Relaxed structures from a DFT study of these cases:
- WCl5 adsorbed on methylated amorphous SiO2 (a model of SiOCH), with 2.8 Si-CH3 and 1.4 OH per nm²
- the reaction O-H* + WCl5 → O-WCl4* + HCl on methylated amorphous SiO2 (a model of SiOCH), with 2.8 Si-CH3 and 1.4 OH per nm²

They can include metastable forms and reference structures, such as a clean host or a free molecule. Learned potentials proposed many of the starting structures, and made any amorphous part.

A slab (C4Cl5H20O56Si29W, net moment 1 μB), relaxed in r2SCAN+rVV10 with the first 34 atoms held:
115
Lattice="12.0481 0 0 -0.1842 12.0409 0 0 0 30" pbc="T T F"
H 6.495 8.504 6
H 1.397 2.37 6.221
H 5.891 4.253 6.189
H 11.44 11.547 6.236
O 0.269 11.59 6.618
O 0.771 2.226 6.933
O 8.161 3.645 7.092
H 10.634 4.226 7.212
Si 6.606 3.958 7.436
Si 6.571 8.685 7.449
Si 0.771 0.764 7.654
O 7.192 10.182 7.744
H 2.94 4.14 7.884
Si 9.444 3.98 8.027
O 5.941 2.668 8.148
O 7.549 7.546 8.092
O 5.076 8.57 8.086
O 2.237 0.405 8.21
O 6.488 5.182 8.481
O 9.145 0.083 8.704
O 11.695 0.874 8.784
O 9.067 5.368 8.81
O 3.884 10.753 8.875
O 9.703 2.679 8.951
Si 7.654 6.183 8.968
Si 7.948 10.878 9
Si 3.326 0.06 9.346
Si 10.2 1.178 9.301
Si 4.285 9.267 9.312
O 8.806 9.659 9.647
O 2.968 8.441 9.835
O 6.863 11.426 10.101
O 5.329 9.28 10.562
O 2.308 11.819 10.685
Si 3.021 4.299 9.329
O 3.014 5.893 9.466
O 4.47 1.165 9.661
Si 5.367 2.513 9.669
O 4.39 3.748 9.99
O 1.81 3.589 10.144
O 7.311 6.458 10.518
Si 2.848 7.023 10.579
O 6.536 2.613 10.809
O 10.329 1.096 10.903
Si 9.196 9.481 11.217
O 1.403 6.785 11.281
O 11.727 3.282 11.523
O 10.667 10.041 11.504
O 4.133 7.031 11.581
Si 1.302 3.318 11.658
O 9.019 7.966 11.718
Si 7.088 11.468 11.716
Si 10.464 2.361 11.9
O 9.031 3.163 11.862
Si 4.968 8.399 11.918
Si 7.574 2.406 12.039
Si 7.676 7.086 11.956
Si 2.003 0.288 12.134
O 7.947 0.843 12.068
O 8.167 10.349 12.099
O 1.947 1.924 12.216
O 0.311 11.828 12.353
O 6.408 7.96 12.512
O 1.692 4.572 12.637
Si 1.156 6.12 12.749
O 5.856 11.278 12.739
Si 11.428 10.604 12.81
O 3.979 9.252 12.862
O 8.006 5.965 13.044
O 0.246 9.352 13.326
O 2.732 11.613 13.262
O 10.771 1.842 13.394
O 11.701 6.112 13.358
O 7.066 2.756 13.536
H 9.181 3.898 13.735
O 1.932 7.174 13.725
O 10.399 11.267 13.913
Si 3.356 10.276 13.959
Si 10.281 0.731 14.45
Si 1.135 8.467 14.362
Si 5.966 11.237 14.409
O 9.149 4.267 14.627
Si 8.501 5.773 14.59
H 7.065 9.104 14.623
H 8.277 10.371 14.768
O 6.238 0.717 14.926
O 8.782 1.058 14.868
Si 7.35 1.885 14.926
Si 11.312 6.455 14.947
O 2.272 9.485 14.874
O 4.53 10.716 14.947
O 9.724 6.792 14.964
C 7.259 10.097 15.03
O 0.08 7.818 15.397
H 6.231 5.486 15.466
H 0 1.586 15.576
C 7.108 6.072 15.744
H 6.834 7.128 15.707
O 11.282 1.02 15.761
H 11.355 4.152 15.793
H 0.881 4.956 15.988
C 11.846 5.089 16.052
H 7.184 10.046 16.119
C 7.147 2.795 16.495
H 6.177 3.293 16.528
H 7.933 3.516 16.689
H 7.371 5.839 16.776
H 11.611 5.317 17.094
Cl 0.303 10.737 17.121
H 7.161 2.048 17.293
Cl 1.352 1.79 17.718
Cl 9.234 11.429 17.769
W 11.44 0.522 17.921
Cl 10.271 2.473 18.176
Cl 11.732 0.06 20.097

A slab (C4Cl5H20O56Si29W, net moment 1 μB), relaxed in r2SCAN+rVV10 with the first 34 atoms held:
115
Lattice="12.0481 0 0 -0.1842 12.0409 0 0 0 30" pbc="T T F"
H 6.495 8.504 6
H 1.397 2.37 6.221
H 5.891 4.253 6.189
H 11.44 11.547 6.236
O 0.269 11.59 6.618
O 0.771 2.226 6.933
O 8.161 3.645 7.092
H 10.634 4.226 7.212
Si 6.606 3.958 7.436
Si 6.571 8.685 7.449
Si 0.771 0.764 7.654
O 7.192 10.182 7.744
H 2.94 4.14 7.884
Si 9.444 3.98 8.027
O 5.941 2.668 8.148
O 7.549 7.546 8.092
O 5.076 8.57 8.086
O 2.237 0.405 8.21
O 6.488 5.182 8.481
O 9.145 0.083 8.704
O 11.695 0.874 8.784
O 9.067 5.368 8.81
O 3.884 10.753 8.875
O 9.703 2.679 8.951
Si 7.654 6.183 8.968
Si 7.948 10.878 9
Si 3.326 0.06 9.346
Si 10.2 1.178 9.301
Si 4.285 9.267 9.312
O 8.806 9.659 9.647
O 2.968 8.441 9.835
O 6.863 11.426 10.101
O 5.329 9.28 10.562
O 2.308 11.819 10.685
Si 3.022 4.299 9.329
O 3.014 5.893 9.466
O 4.47 1.165 9.661
Si 5.367 2.513 9.669
O 4.39 3.748 9.99
O 1.811 3.589 10.144
O 7.311 6.457 10.518
Si 2.848 7.023 10.579
O 6.536 2.612 10.809
O 10.33 1.096 10.903
Si 9.195 9.481 11.216
O 1.402 6.785 11.28
O 11.727 3.284 11.521
O 10.666 10.041 11.504
O 4.133 7.03 11.581
Si 1.301 3.319 11.658
O 9.019 7.966 11.717
Si 7.088 11.468 11.716
Si 10.465 2.362 11.9
O 9.03 3.162 11.863
Si 4.968 8.399 11.917
Si 7.573 2.405 12.039
Si 7.677 7.085 11.955
Si 2.003 0.288 12.134
O 7.948 0.842 12.069
O 8.166 10.347 12.099
O 1.946 1.924 12.216
O 0.312 11.827 12.353
O 6.408 7.958 12.512
O 1.691 4.573 12.636
Si 1.155 6.121 12.748
O 5.856 11.277 12.738
Si 11.427 10.605 12.81
O 3.979 9.252 12.861
O 8.008 5.964 13.042
O 0.243 9.352 13.328
O 2.733 11.614 13.261
O 10.774 1.844 13.394
O 11.699 6.113 13.355
O 7.064 2.755 13.536
H 9.181 3.896 13.738
O 1.93 7.175 13.724
O 10.397 11.269 13.911
Si 3.356 10.276 13.959
Si 10.283 0.733 14.449
Si 1.134 8.467 14.363
Si 5.966 11.235 14.408
O 9.145 4.266 14.63
Si 8.499 5.773 14.59
H 7.088 9.109 14.591
H 8.279 10.387 14.793
O 6.243 0.713 14.928
O 8.785 1.066 14.867
Si 7.351 1.886 14.928
Si 11.312 6.454 14.945
O 2.272 9.485 14.873
O 4.53 10.714 14.946
O 9.723 6.79 14.964
C 7.259 10.094 15.027
O 0.08 7.816 15.398
H 6.233 5.473 15.468
H 0.001 1.589 15.578
C 7.101 6.075 15.737
H 6.812 7.127 15.677
O 11.286 1.018 15.759
H 11.366 4.146 15.77
H 0.884 4.961 15.989
C 11.847 5.084 16.045
H 7.162 10.014 16.112
C 7.14 2.795 16.497
H 6.161 3.276 16.531
H 7.913 3.529 16.691
H 7.363 5.867 16.775
H 11.599 5.297 17.087
Cl 0.312 10.736 17.133
H 7.167 2.048 17.294
Cl 1.345 1.796 17.718
Cl 9.235 11.427 17.745
W 11.437 0.523 17.918
Cl 10.266 2.473 18.177
Cl 11.719 0.058 20.096

A slab (C4Cl5H20O56Si29W, net moment 1 μB), relaxed in r2SCAN+rVV10 with the first 34 atoms held:
115
Lattice="12.0481 0 0 -0.1842 12.0409 0 0 0 30" pbc="T T F"
H 6.495 8.504 6
H 1.397 2.37 6.221
H 5.891 4.253 6.189
H 11.44 11.547 6.236
O 0.269 11.59 6.618
O 0.771 2.226 6.933
O 8.161 3.645 7.092
H 10.634 4.226 7.212
Si 6.606 3.958 7.436
Si 6.571 8.685 7.449
Si 0.771 0.764 7.654
O 7.192 10.182 7.744
H 2.94 4.14 7.884
Si 9.444 3.98 8.027
O 5.941 2.668 8.148
O 7.549 7.546 8.092
O 5.076 8.57 8.086
O 2.237 0.405 8.21
O 6.488 5.182 8.481
O 9.145 0.083 8.704
O 11.695 0.874 8.784
O 9.067 5.368 8.81
O 3.884 10.753 8.875
O 9.703 2.679 8.951
Si 7.654 6.183 8.968
Si 7.948 10.878 9
Si 3.326 0.06 9.346
Si 10.2 1.178 9.301
Si 4.285 9.267 9.312
O 8.806 9.659 9.647
O 2.968 8.441 9.835
O 6.863 11.426 10.101
O 5.329 9.28 10.562
O 2.308 11.819 10.685
Si 3.013 4.299 9.33
O 3.018 5.894 9.468
O 4.474 1.163 9.664
Si 5.366 2.515 9.669
O 4.378 3.741 9.992
O 1.794 3.603 10.145
O 7.305 6.467 10.515
Si 2.851 7.024 10.581
O 6.536 2.639 10.807
O 10.324 1.084 10.903
Si 9.199 9.485 11.215
O 1.408 6.785 11.285
O 11.723 3.253 11.545
O 10.675 10.033 11.487
O 4.134 7.035 11.587
Si 1.293 3.313 11.659
O 9.017 7.971 11.721
Si 7.091 11.473 11.715
Si 10.467 2.32 11.937
O 9.044 3.152 11.885
Si 4.969 8.404 11.92
O 7.933 0.854 12.045
Si 7.575 2.417 12.036
Si 7.673 7.093 11.952
Si 2.005 0.291 12.13
O 8.173 10.356 12.099
O 1.969 1.928 12.205
O 0.316 11.833 12.33
O 6.409 7.968 12.518
O 1.685 4.567 12.642
Si 1.154 6.116 12.748
Si 11.442 10.601 12.789
O 5.866 11.289 12.754
O 3.982 9.259 12.867
O 7.996 5.961 13.031
O 11.692 6.125 13.343
O 0.293 9.35 13.271
O 2.736 11.62 13.263
O 10.773 1.796 13.421
O 7.052 2.759 13.534
H 9.224 3.897 13.707
O 1.932 7.156 13.74
O 10.437 11.231 13.912
Si 3.354 10.282 13.962
Si 1.138 8.469 14.34
Si 5.959 11.266 14.421
Si 10.305 0.69 14.513
O 9.182 4.272 14.597
Si 8.5 5.759 14.569
H 7.029 9.13 14.748
H 8.267 10.378 14.718
O 8.744 0.983 14.774
Si 7.376 1.868 14.903
Si 11.296 6.478 14.925
O 2.272 9.482 14.875
O 6.198 0.75 14.951
Cl 3.279 2.673 15.023
O 9.705 6.799 14.953
O 4.526 10.725 14.954
C 7.264 10.147 15.064
H 6.235 5.418 15.437
O 0.052 7.853 15.367
H 11.48 4.154 15.727
C 7.098 6.019 15.726
H 6.798 7.069 15.696
O 11.053 0.913 15.92
C 11.854 5.128 16.042
H 11.941 0.568 16.073
H 0.9 5.106 16.056
H 7.251 10.177 16.157
C 7.323 2.765 16.499
Cl 2.051 0.103 16.595
H 6.432 3.383 16.608
H 8.205 3.378 16.658
H 7.359 5.781 16.758
H 11.524 5.311 17.066
W 2.992 2.162 17.155
H 7.288 2.001 17.279
Cl 3.911 4.17 17.829
Cl 4.549 1.055 18.316
Cl 1.129 2.649 18.284

A slab (C4Cl5H20O56Si29W, net moment 1 μB), relaxed in r2SCAN+rVV10 with the first 34 atoms held:
115
Lattice="12.0481 0 0 -0.1842 12.0409 0 0 0 30" pbc="T T F"
H 6.495 8.504 6
H 1.397 2.37 6.221
H 5.891 4.253 6.189
H 11.44 11.547 6.236
O 0.269 11.59 6.618
O 0.771 2.226 6.933
O 8.161 3.645 7.092
H 10.634 4.226 7.212
Si 6.606 3.958 7.436
Si 6.571 8.685 7.449
Si 0.771 0.764 7.654
O 7.192 10.182 7.744
H 2.94 4.14 7.884
Si 9.444 3.98 8.027
O 5.941 2.668 8.148
O 7.549 7.546 8.092
O 5.076 8.57 8.086
O 2.237 0.405 8.21
O 6.488 5.182 8.481
O 9.145 0.083 8.704
O 11.695 0.874 8.784
O 9.067 5.368 8.81
O 3.884 10.753 8.875
O 9.703 2.679 8.951
Si 7.654 6.183 8.968
Si 7.948 10.878 9
Si 3.326 0.06 9.346
Si 10.2 1.178 9.301
Si 4.285 9.267 9.312
O 8.806 9.659 9.647
O 2.968 8.441 9.835
O 6.863 11.426 10.101
O 5.329 9.28 10.562
O 2.308 11.819 10.685
Si 3.018 4.298 9.328
O 3.02 5.893 9.46
O 4.471 1.163 9.66
Si 5.364 2.513 9.666
O 4.384 3.745 9.991
O 1.805 3.591 10.143
O 7.311 6.459 10.518
Si 2.852 7.02 10.574
O 6.538 2.619 10.798
O 10.331 1.099 10.906
Si 9.199 9.482 11.215
O 1.403 6.779 11.268
O 11.729 3.277 11.538
O 10.674 10.034 11.501
O 4.136 7.029 11.577
Si 1.305 3.314 11.66
O 9.019 7.968 11.718
Si 7.09 11.469 11.715
Si 10.462 2.361 11.91
O 9.03 3.167 11.859
Si 4.969 8.398 11.917
Si 7.572 2.412 12.028
Si 7.676 7.089 11.955
Si 2.006 0.285 12.137
O 7.942 0.849 12.062
O 8.174 10.354 12.097
O 1.954 1.921 12.213
O 0.315 11.822 12.353
O 6.41 7.964 12.514
O 1.7 4.57 12.634
Si 1.161 6.116 12.737
O 5.86 11.274 12.741
Si 11.428 10.602 12.809
O 3.981 9.249 12.861
O 8.005 5.968 13.044
O 11.703 6.107 13.343
O 0.232 9.35 13.349
O 2.737 11.607 13.26
O 10.747 1.854 13.414
O 7.051 2.768 13.518
H 9.156 3.901 13.741
O 1.936 7.174 13.708
O 10.386 11.272 13.892
Si 3.356 10.27 13.959
Si 10.255 0.72 14.446
Si 1.138 8.456 14.363
Si 5.957 11.254 14.411
O 9.12 4.267 14.635
Si 8.495 5.784 14.591
H 7.056 9.135 14.732
H 8.277 10.397 14.725
O 8.742 1.048 14.839
O 6.196 0.742 14.912
Si 7.325 1.896 14.908
Si 11.317 6.44 14.932
O 2.277 9.471 14.872
O 4.529 10.709 14.949
O 9.732 6.788 14.955
C 7.272 10.154 15.057
H 6.204 5.594 15.442
O 0.104 7.78 15.402
H 11.348 4.121 15.673
C 7.111 6.116 15.748
H 6.899 7.187 15.748
O 11.214 0.959 15.797
H 11.492 1.879 15.935
H 0.858 4.914 15.995
C 11.821 5.041 16.013
H 7.253 10.178 16.15
H 6.271 3.495 16.414
C 7.132 2.828 16.47
H 8.012 3.401 16.747
H 7.353 5.832 16.772
Cl 10.532 10.086 16.968
Cl 1.376 11.696 16.957
H 11.528 5.211 17.05
H 6.928 2.098 17.255
W 11.534 0.029 17.819
Cl 9.361 0.678 18.182
Cl 0.107 2.227 18.35
Cl 11.797 11.235 19.849

A slab (C4Cl5H20O56Si29W, net moment 1 μB), relaxed in r2SCAN+rVV10 with the first 34 atoms held:
115
Lattice="12.0481 0 0 -0.1842 12.0409 0 0 0 30" pbc="T T F"
H 6.495 8.504 6
H 1.397 2.37 6.221
H 5.891 4.253 6.189
H 11.44 11.547 6.236
O 0.269 11.59 6.618
O 0.771 2.226 6.933
O 8.161 3.645 7.092
H 10.634 4.226 7.212
Si 6.606 3.958 7.436
Si 6.571 8.685 7.449
Si 0.771 0.764 7.654
O 7.192 10.182 7.744
H 2.94 4.14 7.884
Si 9.444 3.98 8.027
O 5.941 2.668 8.148
O 7.549 7.546 8.092
O 5.076 8.57 8.086
O 2.237 0.405 8.21
O 6.488 5.182 8.481
O 9.145 0.083 8.704
O 11.695 0.874 8.784
O 9.067 5.368 8.81
O 3.884 10.753 8.875
O 9.703 2.679 8.951
Si 7.654 6.183 8.968
Si 7.948 10.878 9
Si 3.326 0.06 9.346
Si 10.2 1.178 9.301
Si 4.285 9.267 9.312
O 8.806 9.659 9.647
O 2.968 8.441 9.835
O 6.863 11.426 10.101
O 5.329 9.28 10.562
O 2.308 11.819 10.685
Si 3.016 4.297 9.33
O 3.017 5.892 9.465
O 4.473 1.163 9.661
Si 5.366 2.513 9.669
O 4.384 3.744 9.991
O 1.802 3.597 10.149
O 7.313 6.459 10.519
Si 2.851 7.022 10.577
O 6.537 2.623 10.807
O 10.323 1.087 10.904
Si 9.202 9.485 11.212
O 1.404 6.788 11.276
O 11.726 3.259 11.54
O 10.68 10.033 11.482
O 4.136 7.031 11.581
Si 1.298 3.313 11.664
O 9.024 7.972 11.718
Si 7.089 11.468 11.714
Si 10.464 2.335 11.925
O 9.038 3.157 11.868
Si 4.972 8.398 11.919
Si 7.577 2.412 12.036
Si 7.684 7.09 11.953
Si 2.005 0.29 12.134
O 7.933 0.847 12.071
O 8.174 10.352 12.095
O 1.963 1.926 12.212
O 0.314 11.829 12.341
O 6.412 7.957 12.515
O 1.682 4.574 12.639
Si 1.151 6.121 12.739
O 5.855 11.271 12.736
Si 11.43 10.604 12.791
O 3.982 9.244 12.872
O 8.034 5.97 13.038
O 11.688 6.129 13.338
O 0.253 9.35 13.309
O 2.737 11.609 13.257
O 10.754 1.82 13.417
O 7.07 2.769 13.535
O 1.926 7.169 13.726
H 9.191 3.881 13.752
O 10.388 11.24 13.882
Si 3.353 10.276 13.959
Si 1.135 8.47 14.351
Si 5.956 11.253 14.403
Si 10.31 0.695 14.493
O 9.16 4.269 14.636
Si 8.502 5.769 14.589
H 7.054 9.123 14.709
H 8.267 10.395 14.686
O 6.221 0.735 14.918
O 8.776 1.042 14.858
Si 7.364 1.879 14.909
Si 11.32 6.451 14.931
O 2.264 9.491 14.878
O 4.527 10.719 14.949
O 9.728 6.779 15.001
C 7.27 10.142 15.034
H 6.198 5.509 15.342
O 0.075 7.821 15.387
C 7.068 6.065 15.695
H 6.814 7.127 15.679
O 11.247 0.75 15.813
H 11.394 4.146 15.751
H 0.931 4.937 15.862
C 11.903 5.075 16.003
H 7.252 10.161 16.127
H 11.192 1.524 16.375
C 7.196 2.789 16.493
H 6.278 3.376 16.517
H 8.038 3.44 16.709
H 7.262 5.796 16.732
Cl 10.175 9.786 17.032
H 11.737 5.305 17.057
H 7.121 2.035 17.281
Cl 9.423 6.221 18.583
Cl 7.512 8.76 18.609
W 9.802 8.439 18.736
Cl -0.002 7.962 18.973
Cl 9.786 9.321 20.791

A slab (C4H20O56Si29), relaxed in r2SCAN+rVV10 with the first 34 atoms held:
109
Lattice="12.0481 0 0 -0.1842 12.0409 0 0 0 30" pbc="T T F"
H 6.495 8.504 6
H 1.397 2.37 6.221
H 5.891 4.253 6.189
H 11.44 11.547 6.236
O 0.269 11.59 6.618
O 0.771 2.226 6.933
O 8.161 3.645 7.092
H 10.634 4.226 7.212
Si 6.606 3.958 7.436
Si 6.571 8.685 7.449
Si 0.771 0.764 7.654
O 7.192 10.182 7.744
H 2.94 4.14 7.884
Si 9.444 3.98 8.027
O 5.941 2.668 8.148
O 7.549 7.546 8.092
O 5.076 8.57 8.086
O 2.237 0.405 8.21
O 6.488 5.182 8.481
O 9.145 0.083 8.704
O 11.695 0.874 8.784
O 9.067 5.368 8.81
O 3.884 10.753 8.875
O 9.703 2.679 8.951
Si 7.654 6.183 8.968
Si 7.948 10.878 9
Si 3.326 0.06 9.346
Si 10.2 1.178 9.301
Si 4.285 9.267 9.312
O 8.806 9.659 9.647
O 2.968 8.441 9.835
O 6.863 11.426 10.101
O 5.329 9.28 10.562
O 2.308 11.819 10.685
Si 3.013 4.297 9.331
O 3.009 5.892 9.47
O 4.473 1.164 9.663
Si 5.367 2.515 9.67
O 4.382 3.745 9.99
O 1.8 3.596 10.151
O 7.307 6.466 10.516
Si 2.849 7.024 10.581
O 6.538 2.63 10.807
O 10.324 1.085 10.903
Si 9.202 9.483 11.212
O 1.408 6.794 11.293
O 10.681 10.031 11.477
O 11.729 3.254 11.551
O 4.137 7.032 11.582
Si 1.3 3.314 11.668
O 9.019 7.97 11.72
Si 7.091 11.467 11.715
Si 10.468 2.326 11.934
O 9.043 3.151 11.876
Si 4.969 8.401 11.918
Si 7.577 2.414 12.037
Si 7.675 7.093 11.952
Si 2.009 0.295 12.132
O 7.929 0.848 12.062
O 8.18 10.356 12.097
O 1.971 1.928 12.216
O 0.318 11.833 12.336
O 6.409 7.968 12.517
O 1.69 4.574 12.643
O 5.862 11.263 12.743
Si 1.16 6.12 12.756
Si 11.439 10.601 12.781
O 3.973 9.248 12.866
O 8.001 5.964 13.034
O 0.281 9.351 13.278
O 2.737 11.618 13.263
O 10.763 1.801 13.42
O 11.701 6.125 13.36
O 7.066 2.764 13.536
H 9.212 3.891 13.739
O 1.935 7.169 13.744
O 10.421 11.231 13.896
Si 3.355 10.279 13.957
Si 1.136 8.476 14.345
Si 5.963 11.249 14.41
Si 10.306 0.689 14.506
O 9.167 4.279 14.624
Si 8.501 5.772 14.575
H 7.055 9.119 14.718
H 8.276 10.383 14.718
O 8.764 1.015 14.826
O 6.215 0.733 14.923
Si 7.368 1.87 14.907
Si 11.3 6.48 14.94
O 2.259 9.504 14.881
O 4.531 10.711 14.949
O 9.71 6.809 14.954
C 7.272 10.135 15.052
H 6.228 5.47 15.433
O 0.059 7.857 15.38
C 7.1 6.054 15.729
H 6.821 7.11 15.703
H 11.429 4.168 15.776
O 11.118 0.874 15.893
H 11.939 0.397 16.016
H 0.878 5.072 16.078
C 11.835 5.134 16.071
H 7.248 10.15 16.144
C 7.23 2.774 16.495
H 6.316 3.365 16.541
H 8.084 3.413 16.695
H 7.356 5.805 16.759
H 11.515 5.346 17.094
H 7.171 2.015 17.279

A slab (C4Cl4H19O56Si29W, net moment 1 μB), relaxed in r2SCAN+rVV10 with the first 34 atoms held:
113
Lattice="12.0481 0 0 -0.1842 12.0409 0 0 0 30" pbc="T T F"
H 6.495 8.504 6
H 1.397 2.37 6.221
H 5.891 4.253 6.189
H 11.44 11.547 6.236
O 0.269 11.59 6.618
O 0.771 2.226 6.933
O 8.161 3.645 7.092
H 10.634 4.226 7.212
Si 6.606 3.958 7.436
Si 6.571 8.685 7.449
Si 0.771 0.764 7.654
O 7.192 10.182 7.744
H 2.94 4.14 7.884
Si 9.444 3.98 8.027
O 5.941 2.668 8.148
O 7.549 7.546 8.092
O 5.076 8.57 8.086
O 2.237 0.405 8.21
O 6.488 5.182 8.481
O 9.145 0.083 8.704
O 11.695 0.874 8.784
O 9.067 5.368 8.81
O 3.884 10.753 8.875
O 9.703 2.679 8.951
Si 7.654 6.183 8.968
Si 7.948 10.878 9
Si 3.326 0.06 9.346
Si 10.2 1.178 9.301
Si 4.285 9.267 9.312
O 8.806 9.659 9.647
O 2.968 8.441 9.835
O 6.863 11.426 10.101
O 5.329 9.28 10.562
O 2.308 11.819 10.685
Si 3.015 4.299 9.331
O 3.005 5.893 9.472
O 4.472 1.165 9.661
Si 5.364 2.515 9.669
O 4.385 3.749 9.988
O 1.805 3.59 10.149
O 7.313 6.462 10.518
Si 2.85 7.025 10.585
O 6.533 2.623 10.811
O 10.33 1.093 10.903
Si 9.209 9.48 11.209
O 1.411 6.796 11.3
O 11.731 3.274 11.541
O 10.692 10.023 11.47
O 4.141 7.032 11.581
Si 1.307 3.316 11.667
O 9.023 7.969 11.719
Si 7.097 11.466 11.715
Si 10.465 2.354 11.906
O 9.035 3.163 11.858
Si 4.97 8.403 11.922
Si 7.575 2.413 12.036
Si 7.678 7.093 11.955
Si 2.016 0.29 12.138
O 7.939 0.848 12.064
O 8.195 10.362 12.094
O 1.961 1.924 12.214
O 0.326 11.82 12.351
O 6.414 7.97 12.515
O 1.699 4.573 12.64
O 5.874 11.257 12.747
Si 1.167 6.118 12.763
Si 11.45 10.584 12.777
O 3.978 9.245 12.873
O 8.007 5.968 13.041
O 2.759 11.611 13.248
O 0.265 9.333 13.302
O 10.752 1.821 13.398
O 11.71 6.112 13.372
O 7.08 2.76 13.541
H 9.2 3.899 13.723
O 1.941 7.165 13.75
O 10.401 11.227 13.872
Si 3.359 10.279 13.967
Si 10.271 0.684 14.419
Si 1.142 8.467 14.364
Si 5.968 11.242 14.416
O 9.173 4.272 14.614
Si 8.508 5.769 14.583
H 8.279 10.35 14.688
O 8.767 1.003 14.84
H 7.038 9.112 14.79
O 6.218 0.73 14.918
Si 7.361 1.87 14.918
O 2.264 9.499 14.882
Si 11.312 6.464 14.954
O 9.722 6.797 14.964
O 4.541 10.701 14.954
C 7.283 10.139 15.066
O 0.073 7.836 15.399
H 6.243 5.443 15.452
C 7.109 6.039 15.74
H 6.816 7.09 15.713
O 11.216 0.876 15.76
H 11.403 4.154 15.778
H 0.877 5.015 16.073
C 11.836 5.107 16.079
H 7.299 10.206 16.157
Cl 2.1 0.855 16.336
C 7.245 2.758 16.512
H 6.319 3.329 16.587
H 8.09 3.413 16.702
H 7.372 5.798 16.771
H 11.532 5.318 17.106
W 0.016 0.541 17.316
H 7.222 1.99 17.288
Cl 0.445 10.495 17.875
Cl 10.036 0.202 18.406
Cl 0.473 2.218 18.747
